Relaxed surfaces of Y3Ir4Pb2 (I4/mmm)

Miller indices refer to the conventional cell with roughly a = 3.4 Å, c = 31.5 Å. A slab's termination, or an adsorbate's site, needn't be the most stable one. Unless it was free, the lattice is the bulk crystal's, which may come from another functional.

A (001) slab (4 Ir, 2 Pb and 3 Y atoms), relaxed in r2SCAN:
9
Lattice="3.3587 0 0 0 3.3587 0 0 0 29.2498" pbc="T T F"
Pb 0 0 7.669
Ir 1.679 1.679 9.39
Y 0 0 11.129
Ir 1.679 1.679 12.897
Y 0 0 14.625
Ir 1.679 1.679 16.353
Y 0 0 18.121
Ir 1.679 1.679 19.859
Pb 0 0 21.581
